Relaxed crystal structures

YAgGa (C2/m), relaxed in r2SCAN:
{"group": "C2/m", "cell": {"a": 10.498, "b": 4.505, "c": 7.183, "beta": 132.12}, "sites": [["Y", "4i", 0.0344, 0, 0.2904], ["Ag", "4i", 0.3268, 0, 0.2784], ["Ga", "4i", 0.3421, 0, 0.8833]]}

YGaAl (Pnma), relaxed in r2SCAN:
{"group": "Pnma", "cell": {"a": 7.029, "b": 4.231, "c": 8.26}, "sites": [["Y", "4c", 0.0097, 0.25, 0.6855], ["Al", "4c", 0.1693, 0.25, 0.0736], ["Ga", "4c", 0.285, 0.25, 0.3983]]}

Y3Mg3Ga2Si (P-62m), relaxed in r2SCAN:
{"group": "P-62m", "cell": {"a": 7.334, "c": 4.312}, "sites": [["Y", "3f", 0.5886, 0, 0], ["Mg", "3g", 0.2438, 0, 0.5], ["Ga", "2d", "1/3", "2/3", 0.5], ["Si", "1a", 0, 0, 0]]}

Y3Mg3Ga2Si (P-6), relaxed in r2SCAN:
{"group": "P-6", "cell": {"a": 7.257, "c": 4.362}, "sites": [["Y", "3j", 0.5806, 0.0003, 0], ["Mg", "3k", 0.2445, -0.0003, 0.5], ["Si", "1d", "1/3", "2/3", 0.5], ["Ga", "1f", "2/3", "1/3", 0.5], ["Ga", "1a", 0, 0, 0]]}

Y2Mg4Ga2Si (Pm), relaxed in r2SCAN:
{"group": "Pm", "cell": {"a": 7.086, "b": 4.346, "c": 7.15, "beta": 119.36}, "sites": [["Y", "1a", 0.578, 0, 0], ["Y", "1a", 0.0099, 0, 0.5733], ["Mg", "1a", 0.4317, 0, 0.4146], ["Mg", "1b", 0.2519, 0.5, 0.0026], ["Mg", "1b", 0.0149, 0.5, 0.2482], ["Mg", "1b", 0.7588, 0.5, 0.7519], ["Si", "1b", 0.344, 0.5, 0.6728], ["Ga", "1b", 0.6751, 0.5, 0.3374], ["Ga", "1a", 0.0158, 0, 0.0077]]}

Y2Mg4Ga2Si (Pmc21), relaxed in r2SCAN:
{"group": "Pmc2_1", "cell": {"a": 4.29, "b": 12.483, "c": 7.196}, "sites": [["Y", "2a", 0, 0.7554, 0.58], ["Y", "2a", 0, 0.5371, 0.2144], ["Mg", "2a", 0, 0.0412, 0.7045], ["Mg", "2b", 0.5, 0.7547, 0.2473], ["Mg", "2b", 0.5, 0.8771, 0.8797], ["Mg", "2b", 0.5, 0.6305, 0.8817], ["Ga", "2a", 0, 0.7465, 0.0075], ["Ga", "2b", 0.5, 0.0792, 0.0072], ["Si", "2b", 0.5, 0.5835, 0.5033]]}

Y2Mg4Ga2Si (Pmc21), relaxed in r2SCAN:
{"group": "Pmc2_1", "cell": {"a": 4.35, "b": 12.353, "c": 7.198}, "sites": [["Y", "2a", 0, 0.7612, 0.58], ["Y", "2a", 0, 0.537, 0.227], ["Mg", "2a", 0, 0.0385, 0.7018], ["Mg", "2b", 0.5, 0.7554, 0.2511], ["Mg", "2b", 0.5, 0.8798, 0.8817], ["Mg", "2b", 0.5, 0.6323, 0.8914], ["Ga", "2a", 0, 0.7525, 0.0102], ["Si", "2b", 0.5, 0.0807, 0.0129], ["Ga", "2b", 0.5, 0.5852, 0.5125]]}

Y2Mg4Ga2Si (Pm), relaxed in r2SCAN:
{"group": "Pm", "cell": {"a": 7.13, "b": 8.71, "c": 7.179, "beta": 120.22}, "sites": [["Y", "1a", 0.5748, 0, 1.0038], ["Y", "1a", 0.0044, 0, 0.5729], ["Mg", "1a", 0.4228, 0, 0.4156], ["Y", "1b", 0.572, 0.5, -0.003], ["Mg", "1b", 0.9927, 0.5, 0.5834], ["Y", "1b", 0.4334, 0.5, 0.4309], ["Mg", "2c", 0.2438, 0.2536, -0.0016], ["Mg", "2c", 0.006, 0.2556, 0.2504], ["Mg", "2c", 0.7555, 0.2406, 0.7547], ["Si", "2c", 0.3376, 0.2501, 0.6679], ["Ga", "2c", 0.6718, 0.2505, 0.3367], ["Ga", "1a", 0.016, 0, 0.0081], ["Ga", "1b", -0.0034, 0.5, 0.9948]]}

Y5Mg7Ga4Si2 (Pmm2), relaxed in r2SCAN:
{"group": "Pmm2", "cell": {"a": 4.36, "b": 12.366, "c": 7.234}, "sites": [["Y", "2g", 0, 0.2052, 0.215], ["Y", "2g", 0, 0.281, 0.7136], ["Y", "1b", 0, 0.5, 0.0809], ["Mg", "1a", 0, 0, 0.5784], ["Mg", "1c", 0.5, 0, 0.2482], ["Mg", "2h", 0.5, 0.1203, 0.8775], ["Mg", "2h", 0.5, 0.3766, 0.3791], ["Mg", "1d", 0.5, 0.5, 0.7466], ["Ga", "1a", 0, 0, 0.992], ["Ga", "1b", 0, 0.5, 0.5006], ["Ga", "2h", 0.5, 0.1641, 0.5007], ["Si", "2h", 0.5, 0.3329, 0.0023]]}

Y2Mg4Ga2Si (Amm2), relaxed in r2SCAN:
{"group": "Amm2", "cell": {"a": 4.299, "b": 12.341, "c": 7.267}, "sites": [["Y", "4d", 0, 0.2108, 0], ["Mg", "2a", 0, 0, 0.3721], ["Mg", "2b", 0.5, 0, 0.0376], ["Mg", "4e", 0.5, 0.1209, 0.6636], ["Ga", "4e", 0.5, 0.1648, 0.2872], ["Si", "2a", 0, 0, 0.7819]]}

YMgGaSi2 (P3m1), relaxed in r2SCAN:
{"group": "P3m1", "cell": {"a": 4.216, "c": 6.854}, "sites": [["Y", "1a", 0, 0, 0], ["Si", "1b", "1/3", "2/3", 0.2502], ["Si", "1c", "2/3", "1/3", 0.7594], ["Mg", "1b", "1/3", "2/3", 0.6411], ["Ga", "1c", "2/3", "1/3", 0.3777]]}
